Relaxed point defects in Zr4AlC2 (Cmcm)

Each is one defect in a periodic cell, named by the atoms that it adds and removes. Nearby atoms may have rearranged, and its site needn't be the most stable one. Unless it was free, the lattice is the bulk crystal's, which may come from another functional.

S in place of one C atom (Al10C19SZr40), relaxed in PBEsol:
70
Lattice="-8.4753 -5.6681 0 16.9506 0 0 0 0 11.8723" pbc="T T T"
Zr 0.003 -0.013 0.014
C -1.69 -1.538 0.716
C 1.697 -1.538 0.716
C 5.079 -1.532 0.707
C 11.878 -1.532 0.707
S 8.479 -1.45 0.75
Zr -3.388 -2.951 1.24
Zr 0.004 -2.964 1.243
Zr 3.395 -2.951 1.24
Zr 6.683 -3.047 1.254
Zr 10.275 -3.048 1.255
Al -5.044 -4.447 3.003
Al -1.712 -4.409 2.967
Al 1.719 -4.409 2.968
Al 5.052 -4.444 3.004
Al 8.478 -4.416 2.963
Zr 1.699 -0.908 2.965
Zr 5.11 -0.928 2.979
Zr 11.849 -0.926 2.978
Zr 15.259 -0.908 2.965
Zr 8.478 -0.871 3.16
Zr -3.387 -2.951 4.695
Zr 0.004 -2.97 4.686
Zr 3.394 -2.95 4.696
Zr 6.784 -2.972 4.705
Zr 10.173 -2.972 4.703
C -1.69 -1.538 5.22
C 1.697 -1.537 5.22
C 5.09 -1.541 5.231
C 11.867 -1.541 5.23
C 8.479 -1.548 5.281
Zr 5.084 -5.667 5.936
Zr 0.003 -0.006 5.932
Zr 3.399 0.001 5.936
Zr -1.697 -5.667 5.961
Zr 1.705 -5.667 5.961
C -3.387 -4.124 6.649
C 3.394 -4.124 6.648
C 0.004 -4.118 6.655
C 6.783 -4.139 6.657
C 10.175 -4.138 6.657
Zr -1.692 -2.7 7.178
Zr 1.699 -2.7 7.178
Zr 5.094 -2.708 7.186
Zr 8.479 -2.726 7.209
Zr 11.864 -2.709 7.185
Zr -6.766 -4.781 8.897
Zr 6.773 -4.782 8.897
Zr -3.391 -4.746 8.893
Zr 0.003 -4.733 8.902
Zr 3.4 -4.746 8.893
Al 0.004 -1.248 8.896
Al 3.406 -1.248 8.893
Al 6.79 -1.225 8.902
Al 10.168 -1.226 8.902
Al 13.552 -1.249 8.894
Zr 8.479 -2.802 10.548
Zr -1.693 -2.679 10.619
Zr 1.7 -2.679 10.618
Zr 5.091 -2.696 10.609
Zr 11.867 -2.696 10.61
C -3.407 -4.106 11.139
C 0.004 -4.095 11.142
C 3.414 -4.105 11.139
C 6.779 -4.145 11.151
C 10.179 -4.144 11.151
Zr -1.814 -5.587 11.806
Zr 1.821 -5.586 11.806
Zr -5.089 -5.667 11.866
Zr 5.096 -5.667 11.867
